Relaxed point defects in LiInO2 (R-3m)

Each is one defect in a periodic cell, named by the atoms that it adds and removes. Nearby atoms may have rearranged, and its site needn't be the most stable one. Unless it was free, the lattice is the bulk crystal's, which may come from another functional.

In in place of one Li atom (In19Li17O36, charge +2), relaxed in r2SCAN+rVV10:
72
Lattice="-9.5001 0 0 -4.75 8.2273 0 -3.1667 3.6566 -9.9094" pbc="T T T"
Li -9.366 3.657 -9.908
Li -11.035 6.52 -9.905
Li -12.666 9.146 -9.908
O -7.919 4.564 -8.65
O -9.504 7.311 -8.651
O -11.141 4.535 -8.618
O -4.7 4.537 -8.63
O -12.671 7.285 -8.61
O -6.332 7.31 -8.647
O -14.273 10.06 -8.61
O -11.07 10.06 -8.623
O -7.917 10.115 -8.631
In -9.488 5.49 -7.435
In -6.347 5.489 -7.44
In -14.246 8.227 -7.417
In -11.089 8.228 -7.43
In -7.918 8.212 -7.442
In -12.667 10.963 -7.431
In -11.06 2.724 -7.32
In -4.781 2.723 -7.348
In -12.67 5.51 -7.321
O -3.178 3.648 -6.205
O -9.482 3.682 -6.225
O -6.343 3.68 -6.229
O -11.052 6.4 -6.224
O -7.916 6.399 -6.243
O -4.783 6.393 -6.22
O -12.659 9.145 -6.216
O -9.484 9.119 -6.229
O -6.354 9.112 -6.221
Li -9.446 1.846 -4.953
Li -4.796 4.536 -4.96
Li -7.928 4.582 -4.957
Li -12.625 7.347 -4.955
Li -9.494 7.299 -4.959
Li -6.381 7.288 -5.003
Li -7.97 10.037 -4.96
Li -11.082 10.054 -4.959
Li -11.039 4.598 -4.911
O -4.758 2.736 -3.699
O -11.063 2.77 -3.694
O -7.933 2.763 -3.686
O -12.633 5.49 -3.694
O -9.501 5.483 -3.672
O -6.364 5.481 -3.69
O -14.238 8.234 -3.709
O -11.073 8.202 -3.687
O -7.934 8.201 -3.691
In -4.748 6.371 -2.593
In -12.635 9.159 -2.567
In -6.356 9.159 -2.594
In -4.749 0.92 -2.485
In -9.499 3.671 -2.474
In -6.329 3.653 -2.484
In -3.171 3.655 -2.498
In -11.07 6.394 -2.475
In -7.928 6.392 -2.481
O -9.496 1.768 -1.281
O -6.345 1.82 -1.292
O -3.143 1.822 -1.305
O -11.084 4.572 -1.267
O -7.913 4.572 -1.264
O -4.746 4.595 -1.306
O -12.717 7.344 -1.282
O -9.497 7.318 -1.265
O -6.276 7.349 -1.298
Li -3.309 0.006 -0.009
Li -4.758 2.744 -0.009
Li -1.664 2.865 -0.003
Li -12.59 5.37 -0.003
Li -6.404 5.354 -0.007
In -4.751 8.226 -0.002

In in place of one Li atom (In19Li17O36, charge +1, atomic moments summing to 0.8 μB), loosely relaxed in r2SCAN+rVV10:
72
Lattice="-9.5001 0 0 -4.75 8.2273 0 -3.1667 3.6566 -9.9094" pbc="T T T"
Li -9.368 3.657 -9.907
Li -11.034 6.518 -9.904
O -11.117 4.548 -8.603
O -7.917 4.564 -8.649
O -4.722 4.554 -8.614
O -12.669 7.292 -8.615
O -9.504 7.315 -8.649
O -6.328 7.314 -8.648
O -14.267 10.058 -8.616
O -11.075 10.057 -8.629
O -7.915 10.086 -8.614
In -9.493 5.488 -7.424
In -6.341 5.487 -7.429
In -14.246 8.228 -7.413
In -11.089 8.227 -7.424
In -7.917 8.218 -7.429
In -12.668 10.963 -7.426
In -11.056 2.722 -7.317
In -4.782 2.722 -7.348
In -12.669 5.516 -7.317
O -3.178 3.648 -6.203
O -9.476 3.672 -6.209
O -6.348 3.669 -6.218
O -11.058 6.41 -6.208
O -7.915 6.399 -6.236
O -4.778 6.404 -6.21
O -12.66 9.145 -6.216
O -9.496 9.121 -6.218
O -6.342 9.111 -6.211
Li -9.442 1.842 -4.951
Li -4.795 4.531 -4.964
Li -7.921 4.572 -4.958
Li -9.499 7.309 -4.959
Li -6.373 7.292 -4.997
Li -12.626 7.352 -4.951
Li -7.973 10.041 -4.963
Li -11.082 10.055 -4.958
Li -11.046 4.593 -4.917
O -4.758 2.737 -3.699
O -11.076 2.771 -3.704
O -7.922 2.761 -3.696
O -12.638 5.478 -3.705
O -9.502 5.483 -3.68
O -6.359 5.471 -3.706
O -14.238 8.234 -3.711
O -11.069 8.213 -3.698
O -7.94 8.211 -3.707
In -4.747 6.365 -2.597
In -12.633 9.159 -2.567
In -6.36 9.161 -2.598
In -4.749 0.919 -2.49
In -9.501 3.665 -2.486
In -6.329 3.653 -2.49
In -3.172 3.655 -2.502
In -11.076 6.395 -2.486
In -7.924 6.394 -2.492
O -9.499 1.797 -1.299
O -6.341 1.823 -1.286
O -3.149 1.823 -1.3
O -11.089 4.569 -1.267
O -7.913 4.569 -1.265
O -4.749 4.588 -1.299
O -12.694 7.328 -1.298
O -9.499 7.318 -1.266
O -6.299 7.335 -1.313
Li -3.303 0.004 -0.01
Li -4.756 2.744 -0.007
Li -1.659 2.859 -0.004
Li -12.595 5.373 -0.002
Li -6.401 5.36 -0.009
Li -9.5 5.488 0.001
In -4.751 8.226 -0.001
